Relaxed point defects in Cd3BeTe4 (P-43m)

Each is one defect in a periodic cell, named by the atoms that it adds and removes. Nearby atoms may have rearranged, and its site needn't be the most stable one. Unless it was free, the lattice is the bulk crystal's, which may come from another functional.

Na in place of one Cd atom (Be6Cd17NaTe24, charge +1), relaxed in r2SCAN+rVV10:
48
Lattice="-6.2935 -6.2935 6.2935 -6.2935 6.2935 6.2935 -6.2935 0 -12.5871" pbc="T T T"
Cd -9.488 -0.024 -9.385
Te -11.116 4.819 -7.745
Te -7.85 1.227 -7.504
Be -6.167 0.005 -6.266
Cd -9.386 -2.879 -6.228
Cd -9.54 3.035 -6.228
Te -4.811 1.543 -4.896
Te -7.44 -1.462 -4.84
Te -11.226 1.375 -4.773
Te -14.025 4.836 -4.807
Te -10.861 -4.108 -4.129
Cd -9.279 -0.049 -3.317
Cd -3.184 0.029 -3.202
Cd -6.317 3.148 -3.155
Na -13.475 -3.113 -3.058
Cd -12.558 3.139 -3.084
Te -10.812 -2.119 -2.123
Te -7.758 1.405 -1.467
Te -11.103 4.901 -1.485
Te -4.806 -1.403 -1.41
Te -14.159 1.517 -1.39
Cd -9.251 -3.239 -0.052
Cd -9.434 3.167 -0.072
Be -6.281 0.013 -0.019
Be -13.027 0.4 0.384
Te -14.119 -1.441 1.429
Te -7.746 -1.404 1.401
Te -11.105 1.388 1.38
Te -4.821 1.421 1.422
Te -7.745 4.854 1.421
Cd -6.315 -3.141 3.092
Cd -6.281 3.149 3.055
Cd -9.449 -0.049 3.179
Cd -12.458 3.095 3.223
Cd -15.611 0.082 3.262
Te -7.721 -4.87 4.835
Te -11.141 -1.504 4.847
Te -7.74 1.515 4.769
Te -4.953 -1.448 4.858
Te -13.795 1.347 4.93
Be -6.677 5.872 5.908
Be -6.35 0.091 6.212
Cd -9.416 -3.155 6.301
Cd -9.443 3.123 6.299
Be -12.484 -0.09 6.352
Te -7.808 -1.265 7.562
Te -11.151 1.445 7.745
Cd -9.446 0.019 9.4

Na in place of one Cd atom (Be6Cd17NaTe24, charge +2, atomic moments summing to 0.6 μB), relaxed in r2SCAN+rVV10:
48
Lattice="-6.2935 -6.2935 6.2935 -6.2935 6.2935 6.2935 -6.2935 0 -12.5871" pbc="T T T"
Te -11.107 4.811 -7.745
Te -7.882 1.169 -7.456
Cd -9.402 -2.915 -6.196
Be -6.118 0.003 -6.25
Cd -9.533 3.071 -6.195
Te -4.795 1.548 -4.892
Te -7.455 -1.45 -4.836
Te -11.219 1.347 -4.785
Te -14.017 4.819 -4.818
Te -10.944 -4.115 -4.124
Cd -9.297 -0.07 -3.275
Cd -3.165 0.031 -3.208
Cd -12.531 3.141 -3.092
Cd -6.297 3.138 -3.133
Na -13.595 -3.058 -3.002
Te -10.865 -2.135 -2.115
Te -7.758 1.406 -1.465
Te -11.088 4.904 -1.483
Te -4.809 -1.387 -1.431
Te -14.131 1.53 -1.386
Cd -9.249 -3.233 -0.067
Cd -9.422 3.168 -0.065
Be -6.289 0.004 -0.027
Be -13.013 0.39 0.383
Te -7.745 -1.407 1.391
Te -11.101 1.392 1.378
Te -4.828 1.41 1.421
Te -7.736 4.856 1.42
Te -14.101 -1.439 1.456
Cd -6.278 3.154 3.045
Cd -6.296 -3.124 3.073
Cd -3.189 -0.051 3.167
Cd -9.444 -0.05 3.164
Cd -15.626 0.107 3.248
Cd -12.444 3.085 3.218
Te -7.688 -4.868 4.818
Te -7.743 1.524 4.751
Te -11.12 -1.496 4.862
Te -4.94 -1.446 4.873
Te -13.792 1.347 4.923
Be -6.664 5.879 5.915
Be -6.343 0.116 6.174
Cd -9.41 -3.213 6.276
Cd -9.451 3.13 6.275
Be -12.483 -0.093 6.357
Te -7.85 -1.23 7.51
Te -11.139 1.444 7.731
Cd -9.442 0.054 9.435

Na in place of one Cd atom (Be12Cd35NaTe48, charge -1), relaxed in r2SCAN+rVV10:
96
Lattice="6.2935 12.5871 6.2935 6.2935 6.2935 -12.5871 -6.2935 12.5871 -6.2935" pbc="T T T"
Cd 3.146 12.601 -15.73
Cd 0.003 15.744 -15.733
Te 1.442 17.44 -14.016
Te 4.826 20.308 -14.019
Cd 3.192 9.474 -12.577
Cd -3.142 15.73 -12.586
Cd 3.15 15.719 -12.595
Be 6.269 18.876 -12.59
Cd 3.105 22.066 -12.607
Be 6.29 25.168 -12.582
Be -0.014 18.824 -12.544
Te 4.887 11.21 -11.223
Te 1.44 14.011 -11.16
Te 7.706 20.314 -11.162
Te -1.435 17.395 -11.107
Te 4.849 17.44 -11.141
Te 1.435 20.3 -11.15
Te 4.854 23.74 -11.146
Na 6.303 9.438 -9.452
Cd 3.199 12.571 -9.484
Cd 3.194 6.317 -9.399
Cd 0.034 9.436 -9.439
Cd -3.136 12.593 -9.441
Cd 9.393 12.572 -9.398
Cd 0.016 15.695 -9.422
Cd 6.292 15.716 -9.437
Cd 3.148 18.893 -9.427
Cd 9.432 18.893 -9.446
Cd 6.29 22.035 -9.437
Cd 3.151 25.189 -9.44
Te 4.903 7.655 -7.666
Te 1.482 11.146 -7.736
Te 7.7 11.217 -7.661
Te -1.414 13.997 -7.72
Te 4.865 14.019 -7.706
Te 1.436 17.44 -7.723
Te 7.731 17.441 -7.733
Te 4.878 20.31 -7.714
Te 1.441 23.736 -7.733
Te 7.732 23.737 -7.737
Te 4.871 26.605 -7.723
Be 0.006 6.284 -6.277
Cd -3.139 9.438 -6.3
Cd 3.199 9.389 -6.321
Be 0.026 12.563 -6.305
Cd -3.181 15.678 -6.283
Cd 3.152 15.732 -6.291
Cd 9.442 15.723 -6.29
Be -0.018 18.854 -6.291
Be 6.313 18.875 -6.278
Cd 3.151 22.024 -6.294
Be 6.303 25.162 -6.294
Be 6.315 12.618 -6.24
Te 1.439 7.727 -4.863
Te -1.426 11.156 -4.878
Te -4.883 13.945 -4.934
Te 1.423 14.028 -4.857
Te -1.477 17.442 -4.859
Te 11.153 17.438 -4.869
Te 1.428 20.296 -4.881
Te 7.762 20.312 -4.862
Te 4.868 23.73 -4.856
Te 4.85 11.163 -4.847
Te 7.722 14.068 -4.808
Te 4.856 17.455 -4.847
Cd 3.151 6.293 -3.156
Cd 6.295 9.436 -3.159
Cd 0.013 9.462 -3.179
Cd -3.182 12.604 -3.195
Cd -0.014 21.996 -3.173
Cd 0.002 3.142 -3.13
Cd 3.141 12.597 -3.143
Cd -0.037 15.731 -3.146
Cd 6.282 15.761 -3.104
Cd 3.145 18.896 -3.139
Te -1.424 7.766 -1.477
Te 1.447 23.689 -1.495
Te 1.445 4.865 -1.443
Te 4.865 7.725 -1.434
Te 1.428 11.166 -1.435
Te 4.854 14.017 -1.414
Te 1.427 17.444 -1.444
Te 7.734 17.455 -1.419
Te -1.432 20.308 -1.434
Te 4.878 20.309 -1.432
Be -0.014 6.321 -0.045
Cd 3.14 9.439 -0.008
Be 6.297 12.574 0.004
Cd 3.137 15.737 0.005
Be 0.027 25.113 -0.045
Te 1.431 7.73 1.418
Te 4.848 11.151 1.429
Te 7.724 14.017 1.433
Te 4.852 17.441 1.444
Te 1.433 20.316 1.428
Te 4.866 13.998 4.855

Na in place of one Cd atom (Be12Cd35NaTe48, atomic moments summing to 0.7 μB), relaxed in r2SCAN+rVV10:
96
Lattice="6.2935 12.5871 6.2935 6.2935 6.2935 -12.5871 -6.2935 12.5871 -6.2935" pbc="T T T"
Cd 3.141 12.6 -15.733
Cd 0 15.747 -15.732
Te 1.437 17.442 -14.012
Te 4.824 20.312 -14.022
Te 4.855 26.603 -14.023
Cd 3.186 9.484 -12.583
Be 0.008 12.587 -12.586
Cd -3.143 15.733 -12.585
Cd 3.151 15.729 -12.591
Be 6.27 18.885 -12.591
Cd 3.11 22.071 -12.599
Be 6.287 25.176 -12.581
Be -0.008 18.836 -12.54
Te 4.884 11.214 -11.228
Te 1.441 14.016 -11.151
Te 7.707 20.32 -11.161
Te -1.436 17.402 -11.109
Te 4.852 17.444 -11.145
Te 1.441 20.3 -11.144
Te 4.856 23.745 -11.145
Cd 3.201 12.579 -9.482
Cd 9.424 18.89 -9.452
Cd 3.185 6.311 -9.411
Cd 0.029 9.444 -9.441
Na 6.291 9.447 -9.447
Cd -3.142 12.59 -9.445
Cd 9.389 12.576 -9.398
Cd 0.014 15.708 -9.419
Cd 6.29 15.725 -9.437
Cd 3.151 18.889 -9.422
Cd 6.287 22.037 -9.436
Cd 3.149 25.187 -9.44
Te 4.875 7.651 -7.658
Te 1.472 11.157 -7.737
Te 7.699 11.214 -7.656
Te -1.432 14.006 -7.722
Te 4.862 14.023 -7.709
Te 1.432 17.444 -7.719
Te 7.727 17.443 -7.73
Te 4.876 20.31 -7.715
Te 1.439 23.738 -7.728
Te 7.726 23.744 -7.735
Te 4.866 26.608 -7.724
Be 0.006 6.303 -6.281
Cd 3.196 9.427 -6.315
Be 0.018 12.583 -6.304
Cd -3.186 15.703 -6.281
Cd 3.152 15.741 -6.289
Cd 9.438 15.727 -6.293
Be -0.019 18.863 -6.288
Be 6.313 18.882 -6.278
Cd 3.15 22.026 -6.294
Be 6.318 12.632 -6.241
Te 1.449 7.736 -4.86
Te -1.429 11.159 -4.885
Te -4.875 13.943 -4.93
Te 1.425 14.032 -4.854
Te -1.475 17.445 -4.856
Te 11.152 17.439 -4.872
Te 1.428 20.301 -4.876
Te 7.763 20.318 -4.859
Te 4.867 23.736 -4.859
Te 4.859 11.172 -4.844
Te 7.724 14.072 -4.804
Te 4.858 17.46 -4.847
Cd 6.297 9.44 -3.156
Cd 0.011 9.477 -3.181
Cd -3.179 12.601 -3.185
Cd -0.02 22.002 -3.174
Cd -0.006 3.147 -3.135
Cd 3.152 6.295 -3.15
Cd 3.14 12.605 -3.142
Cd -0.036 15.739 -3.142
Cd 6.28 15.77 -3.102
Cd 3.14 18.896 -3.14
Te -1.431 7.769 -1.485
Te 1.438 23.696 -1.491
Te 1.431 4.869 -1.441
Te 4.858 7.727 -1.432
Te 1.426 11.168 -1.435
Te 4.851 14.022 -1.416
Te 1.423 17.45 -1.44
Te 7.732 17.46 -1.414
Te 4.874 20.315 -1.439
Be -0.017 6.339 -0.045
Cd 3.139 9.448 -0.006
Be 6.296 12.583 0.002
Cd 3.136 15.746 0.005
Cd 3.148 22.029 -0.012
Be 0.015 25.126 -0.047
Te 1.431 7.734 1.423
Te 4.848 11.156 1.427
Te 7.724 14.02 1.436
Te 4.857 17.452 1.437
Te 1.433 20.321 1.43
Te 4.853 14.001 4.85
